Relaxed structures from a DFT study of an O vacancy in amorphous In-Ga-Zn oxide (In:Ga:Zn = 5:1:6)

They can include metastable forms and reference structures, such as a clean host or a free molecule. Learned potentials proposed many of the starting structures, and made any amorphous part.

A periodic cell (Ga6In30O89Zn36, charge +2), relaxed in r2SCAN:
161
Lattice="12.7285 0 0 0 12.7285 0 0 0 12.7285" pbc="T T T"
O 4.36 3.036 0.116
Ga 12.553 7.335 0.12
O 7.354 12.588 0.137
O 8.341 3.028 0.212
O 5.399 7.158 0.212
In 4.865 5.049 0.293
O 8.214 6.049 0.291
In 6.977 10.553 0.459
O 11.695 2.542 0.733
O 0.191 5.643 0.824
O 2.95 5.87 0.94
Zn 3.975 1.281 1.007
O 3.453 9.019 0.996
Zn 9.775 6.879 1.09
O 0.134 8.832 1.213
O 9.049 10.232 1.245
O 9.773 0.772 1.48
O 2.07 1.381 1.481
Zn 11.786 4.291 1.55
In 10.573 11.558 1.587
Zn 1.401 12.263 1.558
O 5.818 1.56 1.733
In 8.193 4.499 1.838
Zn 5.179 8.388 1.759
In 7.773 0.791 2.027
O 5.993 4.628 2.146
O 10.18 5.128 2.111
Zn 1.889 9.241 2.077
O 12.316 12.61 2.248
O 6.471 9.706 2.317
In 1.547 6.053 2.429
In 11.26 1.631 2.699
O 10.104 7.918 2.703
Zn 8.657 9.322 2.918
Zn 11.838 8.84 3.023
O 1.569 10.897 2.991
O 8.002 2.757 3.063
O 12.621 3.121 3.128
O 5.094 7.249 3.35
In 1.911 2.345 3.395
O 2.132 7.83 3.415
O 7.85 12.033 3.442
In 5.838 2.848 3.464
O 10.907 10.595 3.505
O 2.114 4.529 3.639
Ga 6.215 5.875 3.579
O 8.018 5.858 3.612
O 12.465 6.224 3.703
O 4.632 12.219 3.819
In 10.127 6.254 4.044
Zn 12.652 11.71 3.988
O 3.889 2.531 4.199
In 6.259 10.817 4.193
Ga 3.729 7.869 4.396
O 1.56 0.457 4.52
In 2.928 11.337 4.482
O 10.289 1.313 4.571
Zn 9.177 2.97 4.568
Zn 9.116 12.521 4.709
In 12.668 4.395 4.832
O 8.204 9.517 4.776
O 4.239 9.585 4.78
O 5.516 4.735 4.91
O 12.621 8.96 4.924
O 6.423 1.491 5.024
Zn 0.871 7.279 5.043
O 10.551 4.361 5.053
Zn 4.614 0.836 5.217
In 3.367 4.445 5.281
In 10.482 9.871 5.528
O 1.362 3.049 5.622
O 3.052 6.663 5.619
O 10.152 7.632 5.74
O 12.147 11.536 5.859
Ga 1.55 1.301 6.18
Zn 8.227 8.227 6.225
O 6.013 11.358 6.247
O 8.21 3.427 6.266
O 0.247 5.886 6.417
O 9.491 11.645 6.388
Ga 7.124 1.916 6.626
In 0.655 10.062 6.644
O 2.568 11.016 6.576
O 3.359 1.043 6.748
In 6.511 4.77 6.755
Zn 4.589 10.177 6.795
Zn 10.132 3.753 6.895
O 7.608 6.56 6.992
In 11.151 0.188 7.157
O 3.225 4.251 7.335
In 11.498 7.136 7.323
Zn 2.982 7.521 7.371
O 0.412 0.89 7.529
O 11.386 9.328 7.53
O 5.865 2.887 7.556
In 7.634 11.379 7.581
Zn 1.409 4.963 7.698
O 1.267 8.432 7.652
O 7.917 0.767 7.779
O 10.577 2.118 7.85
O 4.552 8.538 7.764
O 7.758 9.29 7.834
Zn 3.948 2.476 7.883
O 10.35 5.34 7.981
Zn 3.067 12.254 8.09
Zn 6.252 7.583 8.185
O 5.769 5.623 8.526
Zn 8.502 5.731 8.535
O 0.358 3.807 8.834
O 2.281 6.373 8.835
O 4.476 11.277 8.996
O 11.102 11.919 9.047
In 8.997 1.923 9.163
Ga 11.249 10.099 9.226
O 8.123 3.801 9.334
In 3.93 5.201 9.295
In 0.733 1.882 9.387
O 2.462 0.722 9.488
O 11.929 6.902 9.458
Zn 6.202 3.313 9.626
O 4.231 3.137 9.678
In 11.537 4.803 9.672
In 1.207 8.033 9.747
Zn 4.579 9.394 9.654
O 7.388 11.481 9.794
Zn 7.811 9.524 9.873
O 6.164 8.277 10.01
O 9.851 9.349 10.142
O 8.621 6.502 10.304
O 0.025 9.703 10.273
Zn 10.306 7.479 10.432
O 6.614 1.418 10.589
In 5.384 12.332 10.557
O 3.012 8.996 10.744
O 9.711 1.028 10.921
Zn 11.298 12.536 10.896
Zn 8.135 12.671 11.118
O 0.206 0.831 11.16
Zn 3.366 2.463 11.229
O 10.484 3.969 11.177
Zn 2.067 12.643 11.199
O 3.654 5.628 11.273
In 8.501 4.609 11.373
O 1.59 3.256 11.502
O 6.377 4.376 11.515
In 7.022 7.282 11.641
O 1.192 7.085 11.65
O 3.873 0.557 11.856
O 7.894 9.144 11.926
O 5.278 10.722 11.92
Zn 1.812 5.062 12.112
Zn 0.161 10.248 12.128
In 3.329 7.504 12.2
Zn 9.819 9.559 12.202
O 10.815 7.668 12.35
Zn 3.46 10.4 12.304
O 11.156 11.127 12.308
Zn 10.105 2.226 12.445
In 6.352 2.349 12.452
O 1.734 11.304 12.582
Zn 0.659 2.09 12.701

A periodic cell (Ga6In30O89Zn36, charge +2), relaxed in HSE06:
161
Lattice="12.7285 0 0 0 12.7285 0 0 0 12.7285" pbc="T T T"
O 4.378 3.051 0.121
Ga 12.563 7.336 0.12
O 8.336 3.042 0.213
O 5.414 7.161 0.212
O 7.393 12.574 0.16
In 4.873 5.059 0.286
O 8.207 6.05 0.291
In 6.994 10.562 0.483
O 11.681 2.557 0.728
O 0.197 5.656 0.839
O 2.964 5.874 0.938
Zn 3.971 1.295 0.991
O 3.462 9.012 0.992
Zn 9.781 6.864 1.097
O 0.142 8.832 1.205
O 9.064 10.23 1.262
O 9.779 0.766 1.481
O 2.072 1.388 1.494
Zn 11.786 4.304 1.561
In 10.577 11.565 1.582
Zn 1.402 12.27 1.564
O 5.831 1.559 1.721
In 8.186 4.508 1.837
Zn 5.188 8.393 1.769
In 7.791 0.805 2.025
O 5.989 4.634 2.149
O 10.167 5.119 2.12
Zn 1.894 9.245 2.069
O 12.312 12.61 2.247
O 6.46 9.739 2.338
In 1.559 6.04 2.424
In 11.269 1.63 2.675
O 10.121 7.896 2.715
Zn 8.716 9.342 2.949
Zn 11.843 8.831 3.022
O 1.573 10.898 2.994
O 7.982 2.769 3.05
O 12.621 3.117 3.121
In 1.903 2.352 3.394
In 5.831 2.85 3.44
O 5.104 7.259 3.364
O 2.13 7.815 3.384
O 10.921 10.59 3.498
O 7.839 12.066 3.455
O 2.117 4.527 3.633
Ga 6.213 5.873 3.583
O 8.014 5.858 3.608
O 12.474 6.196 3.704
O 4.592 12.235 3.833
Zn 12.644 11.7 3.985
In 10.122 6.241 4.051
O 3.883 2.562 4.171
In 6.229 10.889 4.156
Ga 3.713 7.869 4.375
O 1.562 0.465 4.516
O 10.274 1.321 4.511
In 2.905 11.339 4.489
Zn 9.165 2.967 4.556
Zn 9.142 12.507 4.713
In 12.658 4.386 4.827
O 8.351 9.52 4.817
O 4.2 9.587 4.758
O 5.505 4.756 4.92
O 12.631 8.945 4.931
O 6.384 1.518 5.021
O 10.552 4.351 5.049
Zn 0.869 7.254 5.035
Zn 4.565 0.89 5.191
In 3.362 4.463 5.266
In 10.494 9.858 5.535
O 1.346 3.046 5.603
O 3.022 6.68 5.602
O 10.178 7.583 5.756
O 12.156 11.511 5.868
Ga 1.537 1.306 6.17
O 6.044 11.294 6.216
O 8.196 3.425 6.259
Zn 8.269 8.214 6.26
O 0.236 5.871 6.425
O 9.51 11.659 6.407
Ga 7.102 1.926 6.615
In 0.657 10.035 6.641
O 2.556 11.011 6.566
O 3.34 1.055 6.747
Zn 4.59 10.138 6.741
In 6.501 4.777 6.753
Zn 10.122 3.734 6.886
O 7.605 6.549 7.014
In 11.163 0.149 7.182
O 3.214 4.264 7.307
In 11.492 7.103 7.332
Zn 2.979 7.511 7.37
O 0.392 0.907 7.51
O 11.39 9.298 7.532
O 5.864 2.903 7.557
In 7.639 11.371 7.569
Zn 1.397 4.947 7.709
O 1.291 8.454 7.687
O 7.869 0.764 7.769
O 10.546 2.077 7.825
O 4.555 8.531 7.758
O 7.778 9.301 7.843
Zn 3.944 2.502 7.865
O 10.348 5.308 7.992
Zn 3.078 12.248 8.083
Zn 6.254 7.58 8.202
O 5.743 5.625 8.509
Zn 8.504 5.705 8.548
O 2.282 6.361 8.837
O 0.351 3.786 8.86
O 4.474 11.29 9.022
In 8.976 1.905 9.131
O 11.143 11.883 9.055
Ga 11.263 10.065 9.232
O 8.12 3.775 9.349
In 3.927 5.205 9.298
In 0.725 1.86 9.367
O 2.434 0.71 9.471
O 11.918 6.874 9.456
Zn 6.192 3.297 9.632
Zn 4.574 9.393 9.632
O 4.217 3.154 9.667
In 11.529 4.786 9.67
In 1.217 8.019 9.756
O 7.391 11.496 9.784
Zn 7.817 9.542 9.878
O 6.175 8.29 10.02
O 9.86 9.338 10.152
O 8.608 6.498 10.312
O 0.024 9.664 10.29
Zn 10.305 7.467 10.448
O 6.584 1.409 10.621
In 5.38 12.328 10.574
O 3.029 8.981 10.752
O 9.702 1.04 10.89
Zn 11.289 12.537 10.894
O 0.194 0.851 11.147
Zn 8.121 12.687 11.125
Zn 3.374 2.483 11.232
O 10.471 4.01 11.186
Zn 2.061 12.658 11.197
O 3.675 5.645 11.271
In 8.485 4.616 11.376
O 1.605 3.272 11.526
O 6.377 4.367 11.518
O 1.201 7.084 11.655
In 7.034 7.309 11.651
O 3.86 0.575 11.843
O 7.896 9.161 11.944
O 5.289 10.766 11.968
Zn 1.831 5.076 12.115
Zn 0.167 10.252 12.132
In 3.344 7.503 12.206
Zn 9.828 9.557 12.209
Zn 3.469 10.39 12.305
O 11.16 11.13 12.314
Zn 10.102 2.258 12.413
O 10.823 7.658 12.362
In 6.355 2.366 12.462
O 1.741 11.311 12.58
Zn 0.643 2.112 12.689

A periodic cell (Ga6In30O89Zn36), relaxed in r2SCAN:
161
Lattice="12.7285 0 0 0 12.7285 0 0 0 12.7285" pbc="T T T"
O 8.205 2.972 0.04
O 7.332 12.603 0.018
O 5.208 7.138 0.226
In 4.811 4.997 0.297
O 0.082 5.45 0.34
Ga 12.475 7.307 0.291
O 11.709 2.368 0.439
Zn 11.266 4.3 0.447
O 8.319 5.88 0.373
In 7.018 10.442 0.469
Zn 3.939 1.195 0.907
Zn 9.213 7.435 0.986
O 2.752 5.544 1.109
O 3.316 8.972 1.193
O 12.253 10.191 1.155
O 2.072 1.088 1.346
O 9.016 10.473 1.33
O 9.713 0.825 1.512
In 10.757 11.686 1.455
Zn 1.178 11.882 1.501
O 5.712 1.328 1.766
In 8.229 4.317 1.81
Zn 5.133 8.369 1.784
O 0.572 7.726 1.926
In 7.721 0.638 2.097
O 10.283 4.076 2.109
O 6.005 4.566 2.056
O 12.348 0.158 2.334
In 1.028 5.563 2.32
O 6.185 9.892 2.265
In 11.234 2.089 2.525
O 10.094 7.926 2.636
Zn 1.959 9.035 2.595
Zn 11.871 8.925 2.774
O 0.274 3.378 2.911
Zn 9.05 9.584 3.032
O 7.839 2.609 3.063
In 1.826 2.05 3.226
O 1.597 10.886 3.173
O 5.096 7.185 3.332
In 5.679 2.789 3.382
Ga 6.233 5.787 3.485
O 8.071 5.788 3.453
O 3.608 2.982 3.612
O 10.633 10.879 3.639
O 12.115 6.068 3.682
O 7.761 12.114 3.686
In 10.062 6.229 4.053
Zn 12.608 11.983 4.06
O 1.855 5.565 4.216
In 6.498 10.538 4.277
In 3.2 11.665 4.273
O 10.456 1.389 4.396
Zn 9.158 2.886 4.506
O 2.281 8.415 4.486
Zn 9.49 12.43 4.475
O 1.485 0.502 4.597
Ga 4.052 7.891 4.695
O 5.515 4.635 4.783
Zn 0.72 7.168 4.838
O 12.387 8.901 4.763
O 8.231 9.425 4.759
In 12.611 4.364 4.88
O 4.749 9.569 4.915
O 6.036 1.681 5.111
O 10.547 4.283 5.104
In 3.286 4.455 5.12
O 1.436 3.109 5.527
Zn 4.901 0.288 5.578
In 10.629 9.881 5.633
O 10.052 7.536 5.754
O 12.296 11.446 5.915
O 4.069 6.613 6.027
O 8.268 3.424 6.133
In 1.076 9.908 6.069
Ga 1.625 1.4 6.216
O 6.034 11.521 6.22
Zn 8.246 8.184 6.26
O 9.574 11.719 6.339
O 0.179 5.945 6.44
O 2.765 11.111 6.461
Ga 6.983 2.241 6.555
O 3.42 1.133 6.784
In 5.75 5.29 6.773
Zn 4.632 10.247 6.834
Zn 10.05 3.636 6.926
O 7.409 6.606 7.061
In 11.234 0.202 7.166
O 3.222 4.364 7.247
In 11.39 7.084 7.348
Zn 3.051 7.592 7.421
O 0.433 1.062 7.549
In 7.742 11.532 7.483
O 5.851 3.298 7.558
Zn 1.399 5.04 7.645
O 1.388 8.599 7.599
O 11.222 9.181 7.572
O 7.548 0.882 7.674
O 7.753 9.437 7.714
Zn 4.01 2.628 7.821
O 10.378 2.002 7.918
O 4.562 8.696 7.936
O 10.308 5.283 8.003
Zn 3.147 12.28 8.08
Zn 6.239 7.753 8.28
Zn 8.404 5.638 8.464
O 5.562 5.873 8.77
O 2.167 6.473 8.85
O 0.43 3.871 8.892
O 10.94 11.862 8.943
O 4.599 11.35 9.001
In 8.649 1.796 9.174
Ga 11.202 10.071 9.181
O 8.118 3.828 9.381
O 2.572 0.747 9.498
In 0.854 1.944 9.47
In 3.737 5.302 9.451
O 11.932 6.95 9.503
O 4.179 3.275 9.648
Zn 6.144 3.628 9.65
In 11.553 4.849 9.649
In 1.199 8.206 9.712
Zn 7.962 9.538 9.697
Zn 4.652 9.489 9.801
O 7.632 11.53 9.821
O 6.377 8.489 10.093
O 8.607 6.504 10.249
O 9.828 9.312 10.204
O 0.013 9.899 10.195
O 6.588 1.575 10.389
Zn 10.289 7.423 10.545
In 5.676 12.3 10.519
Zn 11.331 12.617 10.671
O 9.704 1.125 10.812
O 3.125 8.902 10.811
O 0.294 0.638 11.045
Zn 3.515 2.24 11.085
Zn 2.201 12.484 11.102
O 10.565 4.35 11.341
Zn 8.698 12.229 11.333
In 8.476 4.618 11.356
O 6.307 4.924 11.394
O 3.315 5.624 11.412
O 1.681 2.935 11.457
In 6.864 7.1 11.579
O 4.092 0.447 11.782
O 1.001 7.952 11.881
O 5.384 10.611 11.864
O 10.429 11.501 12.014
Zn 0.334 9.985 12.106
Zn 9.846 9.626 12.241
Zn 1.828 4.641 12.273
In 6.39 1.956 12.425
In 3.046 7.456 12.435
Zn 3.577 10.283 12.403
Zn 9.903 1.906 12.549
O 10.799 7.779 12.459
O 8.012 8.646 12.516
O 1.865 11.223 12.487
Zn 0.705 1.746 12.681
O 4.533 2.949 12.695

A periodic cell (Ga6In30O89Zn36), relaxed in HSE06:
161
Lattice="12.7285 0 0 0 12.7285 0 0 0 12.7285" pbc="T T T"
O 8.19 2.977 0.033
O 7.333 12.604 0.041
O 5.217 7.132 0.223
In 4.829 5.001 0.293
Ga 12.481 7.301 0.291
O 11.697 2.354 0.429
Zn 11.268 4.288 0.441
O 0.081 5.447 0.36
O 8.325 5.868 0.38
In 7.025 10.446 0.48
Zn 3.936 1.212 0.9
Zn 9.217 7.431 0.981
O 2.755 5.55 1.112
O 12.22 10.169 1.142
O 3.319 8.956 1.188
O 9.017 10.46 1.339
O 2.069 1.106 1.357
In 10.745 11.673 1.448
O 9.703 0.807 1.508
Zn 1.188 11.901 1.502
O 5.714 1.337 1.768
In 8.232 4.312 1.808
Zn 5.137 8.364 1.788
O 0.568 7.726 1.927
In 7.72 0.646 2.111
O 10.271 4.033 2.094
O 6.006 4.569 2.06
O 12.329 0.132 2.318
In 1.033 5.578 2.319
O 6.168 9.909 2.254
In 11.234 2.07 2.507
O 10.086 7.912 2.646
Zn 1.966 9.032 2.597
Zn 11.86 8.916 2.776
O 0.269 3.365 2.908
Zn 9.053 9.573 3.048
O 7.825 2.613 3.054
In 1.826 2.065 3.23
O 1.607 10.891 3.161
O 5.133 7.194 3.344
In 5.676 2.793 3.379
Ga 6.248 5.78 3.49
O 8.086 5.768 3.459
O 3.609 2.98 3.618
O 12.113 6.069 3.679
O 10.631 10.857 3.664
O 7.752 12.117 3.685
In 10.065 6.236 4.069
Zn 12.614 11.971 4.053
O 1.848 5.547 4.207
In 6.487 10.542 4.263
In 3.181 11.675 4.277
O 10.443 1.385 4.358
Zn 9.166 2.893 4.485
O 2.296 8.396 4.473
Zn 9.489 12.418 4.48
O 1.476 0.517 4.586
Ga 4.066 7.893 4.689
O 8.185 9.411 4.745
O 5.506 4.647 4.786
Zn 0.728 7.166 4.839
O 12.409 8.91 4.781
In 12.613 4.369 4.86
O 4.749 9.574 4.902
O 6.029 1.704 5.114
O 10.562 4.292 5.101
In 3.281 4.453 5.108
O 1.42 3.112 5.518
Zn 4.904 0.298 5.561
In 10.661 9.888 5.65
O 10.051 7.545 5.758
O 12.307 11.446 5.924
O 4.075 6.628 6.025
O 8.29 3.396 6.126
In 1.072 9.906 6.105
Ga 1.619 1.407 6.207
O 6.035 11.527 6.214
Zn 8.236 8.194 6.259
O 0.173 5.948 6.441
O 9.585 11.713 6.35
O 2.751 11.114 6.456
Ga 6.986 2.249 6.554
O 3.409 1.144 6.782
In 5.729 5.307 6.771
Zn 4.623 10.253 6.808
Zn 10.063 3.623 6.916
O 7.398 6.606 7.068
In 11.247 0.183 7.188
O 3.215 4.371 7.215
In 11.379 7.068 7.343
Zn 3.072 7.593 7.436
O 0.43 1.072 7.543
In 7.736 11.541 7.469
O 5.862 3.319 7.55
O 1.417 8.614 7.625
O 11.24 9.163 7.574
O 7.548 0.889 7.678
Zn 1.392 5.034 7.654
O 7.766 9.46 7.712
Zn 4.016 2.654 7.798
O 10.38 1.978 7.908
O 4.573 8.718 7.931
O 10.303 5.272 8.002
Zn 3.153 12.299 8.081
Zn 6.236 7.759 8.289
Zn 8.398 5.628 8.469
O 5.531 5.892 8.752
O 0.414 3.864 8.906
O 2.176 6.465 8.856
O 10.983 11.84 8.948
O 4.578 11.366 9.031
In 8.663 1.798 9.161
Ga 11.215 10.049 9.186
O 8.117 3.811 9.397
O 2.561 0.766 9.496
In 0.853 1.942 9.463
In 3.744 5.31 9.47
O 11.921 6.931 9.491
O 4.177 3.293 9.633
In 11.539 4.845 9.642
Zn 6.145 3.601 9.653
In 1.205 8.191 9.718
Zn 7.961 9.555 9.69
Zn 4.648 9.494 9.795
O 7.619 11.54 9.818
O 6.381 8.493 10.099
O 9.831 9.306 10.2
O 0.015 9.862 10.205
O 8.603 6.497 10.253
O 6.569 1.563 10.411
Zn 10.285 7.419 10.55
In 5.668 12.3 10.529
Zn 11.321 12.615 10.68
O 9.692 1.127 10.803
O 3.132 8.889 10.821
O 0.287 0.651 11.031
Zn 3.524 2.255 11.076
Zn 2.2 12.501 11.106
O 10.557 4.369 11.333
Zn 8.68 12.241 11.332
In 8.469 4.623 11.36
O 6.311 4.951 11.388
O 3.324 5.627 11.422
O 1.69 2.942 11.463
In 6.868 7.11 11.579
O 4.081 0.458 11.782
O 1.014 7.927 11.881
O 5.395 10.633 11.883
O 10.409 11.504 12.015
Zn 0.36 9.971 12.116
Zn 9.854 9.621 12.241
Zn 1.835 4.647 12.282
In 6.395 1.946 12.438
In 3.058 7.45 12.438
Zn 3.584 10.274 12.41
O 10.806 7.77 12.462
O 8.008 8.65 12.521
O 1.87 11.227 12.489
Zn 9.881 1.897 12.553
Zn 0.699 1.762 12.669
O 4.557 2.961 12.686

A periodic cell (Ga6In30O89Zn36), relaxed in r2SCAN:
161
Lattice="12.7285 0 0 0 12.7285 0 0 0 12.7285" pbc="T T T"
O 8.237 2.993 0.03
O 5.23 7.095 0.239
O 0.105 5.441 0.3
Ga 12.449 7.311 0.273
O 11.726 2.362 0.401
Zn 11.278 4.289 0.387
In 4.906 4.972 0.449
O 8.324 5.878 0.383
In 7.029 10.438 0.452
Zn 3.977 1.24 0.928
O 2.788 5.553 0.906
Zn 9.215 7.441 1.019
O 3.354 8.922 1.141
O 12.123 10.066 1.084
O 2.091 1.115 1.294
O 9.019 10.491 1.309
In 10.777 11.671 1.445
O 9.752 0.82 1.491
Zn 1.269 11.975 1.469
O 5.79 1.396 1.689
In 8.279 4.316 1.834
Zn 5.164 8.342 1.802
O 0.503 7.673 1.92
In 7.754 0.634 2.048
O 10.332 4.079 2.07
O 6.065 4.556 2.143
O 12.385 0.147 2.32
In 1.006 5.524 2.276
O 6.311 9.792 2.276
Zn 1.9 8.963 2.432
In 11.264 2.096 2.502
O 10.029 7.956 2.694
Zn 11.812 8.948 2.82
O 0.317 3.371 2.859
Zn 8.871 9.617 3.02
O 1.509 10.802 3.018
O 7.897 2.593 3.063
In 1.813 1.944 3.237
In 5.736 2.734 3.397
O 3.64 2.908 3.426
O 5.152 7.168 3.366
O 8.114 5.754 3.509
Ga 6.283 5.765 3.605
O 10.655 10.848 3.616
O 7.832 12.105 3.626
O 12.135 6.085 3.717
O 4.622 12.158 3.882
Zn 12.633 11.877 4.012
O 1.893 5.54 4.134
In 10.083 6.256 4.104
In 6.315 10.753 4.216
O 2.313 8.395 4.284
O 10.505 1.397 4.385
In 2.996 11.071 4.445
Zn 9.528 12.446 4.447
Zn 9.188 2.87 4.528
O 1.643 0.313 4.571
Ga 4.031 7.866 4.669
O 5.48 4.621 4.835
Zn 0.776 7.221 4.811
O 8.138 9.499 4.796
In 3.281 4.312 4.948
In 12.663 4.365 4.879
O 12.369 8.921 4.854
O 4.642 9.583 4.961
O 10.594 4.285 5.108
O 6.054 1.726 5.159
O 1.439 2.941 5.347
Zn 4.87 0.338 5.587
In 10.462 9.847 5.591
O 9.985 7.576 5.823
O 12.233 11.548 5.893
O 4.017 6.694 6.06
Ga 1.651 1.273 6.165
O 8.312 3.42 6.151
Zn 8.087 8.177 6.248
O 5.986 11.539 6.298
O 9.556 11.741 6.317
O 0.271 5.944 6.437
In 0.72 9.972 6.489
Ga 6.984 2.297 6.595
O 2.649 11.016 6.576
O 3.438 1.118 6.792
Zn 10.087 3.649 6.925
In 5.442 5.287 6.89
Zn 4.69 10.23 6.932
O 3.262 4.311 7.018
O 7.252 6.58 7.091
In 11.195 0.253 7.153
In 11.453 7.103 7.308
O 0.45 1.046 7.515
Zn 3.103 7.575 7.535
O 11.404 9.273 7.519
In 7.735 11.553 7.469
O 5.831 3.304 7.621
O 7.578 0.907 7.67
Zn 1.572 5.086 7.675
O 1.392 8.492 7.669
O 7.841 9.47 7.722
Zn 3.956 2.675 7.87
O 10.403 2.045 7.965
O 10.304 5.328 7.965
O 4.59 8.704 8.022
Zn 3.193 12.295 8.098
Zn 8.384 5.63 8.399
Zn 6.192 7.655 8.398
O 0.456 3.886 8.802
O 5.375 5.862 8.912
O 10.963 11.879 8.926
O 2.261 6.423 8.962
O 4.589 11.36 9.057
In 8.622 1.834 9.187
Ga 11.211 10.091 9.19
In 0.873 1.968 9.411
O 8.087 3.862 9.383
O 2.62 0.815 9.488
O 11.933 6.958 9.474
Zn 6.075 3.762 9.625
In 11.574 4.842 9.575
O 4.071 3.443 9.667
Zn 7.979 9.545 9.683
In 1.18 8.155 9.753
O 7.63 11.534 9.82
Zn 4.691 9.515 9.869
In 3.737 5.496 10.143
O 6.406 8.496 10.136
O 8.583 6.499 10.221
O 9.854 9.3 10.186
O 0.037 9.904 10.178
O 6.558 1.608 10.369
Zn 10.272 7.399 10.52
In 5.699 12.32 10.551
Zn 11.347 12.654 10.653
O 9.701 1.133 10.797
O 3.128 8.896 10.815
O 0.325 0.665 10.998
Zn 3.539 2.248 11.041
Zn 2.227 12.518 11.091
O 10.589 4.385 11.286
In 8.496 4.628 11.343
Zn 8.726 12.21 11.312
O 1.684 2.984 11.405
O 6.284 4.93 11.442
In 6.908 7.102 11.612
O 4.092 0.473 11.79
O 1.007 7.955 11.898
O 5.375 10.606 11.871
O 10.459 11.505 11.983
Zn 0.321 10.006 12.096
Zn 1.807 4.694 12.155
Zn 9.903 9.616 12.26
In 6.41 2.008 12.391
In 3.092 7.416 12.376
O 10.768 7.719 12.438
Zn 3.561 10.278 12.402
Zn 9.916 1.893 12.535
O 8.045 8.647 12.522
O 1.856 11.233 12.463
Zn 0.728 1.784 12.634
O 4.528 2.991 12.673
O 7.338 12.596 12.701

A periodic cell (Ga6In30O89Zn36), relaxed in HSE06:
161
Lattice="12.7285 0 0 0 12.7285 0 0 0 12.7285" pbc="T T T"
O 8.222 2.997 0.02
O 7.346 12.586 0.003
O 5.238 7.089 0.236
O 0.105 5.434 0.325
Ga 12.457 7.301 0.271
O 11.714 2.345 0.394
Zn 11.281 4.272 0.386
In 4.921 4.976 0.436
O 8.334 5.868 0.39
In 7.032 10.442 0.463
Zn 3.973 1.252 0.914
O 2.796 5.549 0.915
Zn 9.22 7.439 1.018
O 3.347 8.898 1.127
O 12.114 10.063 1.085
O 2.085 1.117 1.308
O 9.021 10.472 1.325
In 10.762 11.658 1.439
O 9.741 0.803 1.488
Zn 1.272 11.971 1.481
O 5.793 1.404 1.683
In 8.279 4.311 1.829
Zn 5.157 8.337 1.8
O 0.501 7.672 1.917
In 7.75 0.638 2.06
O 10.317 4.035 2.057
O 6.063 4.563 2.139
O 6.25 9.834 2.25
O 12.363 0.115 2.312
In 1.012 5.54 2.278
Zn 1.916 8.953 2.439
In 11.26 2.073 2.485
O 10.026 7.941 2.705
Zn 11.804 8.933 2.814
O 0.305 3.352 2.856
Zn 8.89 9.612 3.05
O 1.532 10.798 3.033
O 7.881 2.598 3.052
In 1.811 1.958 3.236
In 5.732 2.739 3.383
O 3.64 2.895 3.437
O 5.192 7.189 3.382
O 8.126 5.736 3.512
Ga 6.294 5.765 3.599
O 10.645 10.822 3.646
O 7.817 12.118 3.632
O 12.129 6.083 3.711
O 4.63 12.176 3.889
Zn 12.635 11.874 4.017
O 1.875 5.493 4.131
In 10.084 6.261 4.117
In 6.302 10.752 4.198
O 10.487 1.395 4.349
O 2.319 8.328 4.259
In 3.003 11.119 4.441
Zn 9.194 2.882 4.506
Zn 9.521 12.435 4.456
O 1.63 0.334 4.563
Ga 4.042 7.872 4.665
O 5.464 4.642 4.826
Zn 0.774 7.208 4.814
O 8.056 9.486 4.769
In 3.279 4.296 4.942
In 12.662 4.364 4.856
O 12.397 8.929 4.872
O 4.606 9.607 4.939
O 10.609 4.294 5.11
O 6.042 1.767 5.16
O 1.424 2.946 5.346
Zn 4.895 0.352 5.59
In 10.517 9.858 5.617
O 9.99 7.6 5.819
O 12.244 11.536 5.91
O 8.328 3.408 6.14
O 4.036 6.723 6.07
Ga 1.647 1.284 6.162
Zn 8.081 8.2 6.245
O 5.986 11.54 6.296
O 9.568 11.728 6.329
O 0.255 5.952 6.438
In 0.745 9.969 6.491
Ga 6.989 2.314 6.591
O 2.643 11.036 6.554
O 3.433 1.131 6.79
Zn 10.094 3.629 6.919
In 5.44 5.308 6.871
Zn 4.677 10.232 6.909
O 3.252 4.322 6.997
O 7.253 6.585 7.101
In 11.205 0.232 7.18
In 11.436 7.089 7.307
O 0.446 1.058 7.51
O 11.42 9.251 7.531
In 7.73 11.561 7.455
O 5.843 3.338 7.605
Zn 3.121 7.586 7.552
O 7.568 0.914 7.665
Zn 1.554 5.079 7.676
O 1.433 8.54 7.703
O 7.858 9.495 7.715
Zn 3.972 2.702 7.853
O 10.382 2.011 7.956
O 10.305 5.315 7.965
O 4.61 8.721 8.021
Zn 3.2 12.318 8.1
Zn 8.389 5.625 8.405
Zn 6.19 7.652 8.407
O 0.441 3.877 8.824
O 5.354 5.862 8.896
O 11.004 11.856 8.934
O 2.251 6.421 8.955
O 4.57 11.372 9.076
In 8.606 1.827 9.187
Ga 11.225 10.069 9.201
In 0.872 1.963 9.41
O 8.085 3.849 9.399
O 2.608 0.829 9.488
O 11.922 6.944 9.462
Zn 6.072 3.836 9.609
In 11.564 4.843 9.574
O 4.081 3.46 9.658
Zn 7.981 9.556 9.671
In 1.184 8.147 9.758
O 7.623 11.537 9.814
Zn 4.692 9.517 9.866
In 3.725 5.503 10.13
O 6.416 8.492 10.14
O 8.585 6.491 10.228
O 9.856 9.294 10.186
O 0.035 9.871 10.197
O 6.565 1.564 10.391
Zn 10.271 7.398 10.53
In 5.694 12.312 10.552
Zn 11.336 12.65 10.662
O 9.69 1.134 10.789
O 3.137 8.882 10.821
O 0.319 0.673 10.987
Zn 3.552 2.264 11.03
Zn 2.23 12.532 11.1
O 10.587 4.403 11.281
In 8.495 4.632 11.349
Zn 8.706 12.222 11.312
O 1.695 2.982 11.415
O 6.296 4.964 11.436
In 6.914 7.112 11.616
O 4.088 0.485 11.785
O 1.017 7.926 11.894
O 5.386 10.621 11.875
O 10.439 11.506 11.989
Zn 0.35 9.992 12.111
Zn 1.808 4.686 12.177
Zn 9.904 9.613 12.261
In 6.415 1.992 12.392
In 3.103 7.399 12.367
O 10.777 7.716 12.445
Zn 3.569 10.259 12.402
Zn 9.894 1.883 12.539
O 8.039 8.649 12.532
O 1.867 11.234 12.47
Zn 0.723 1.788 12.627
O 4.556 3.002 12.662
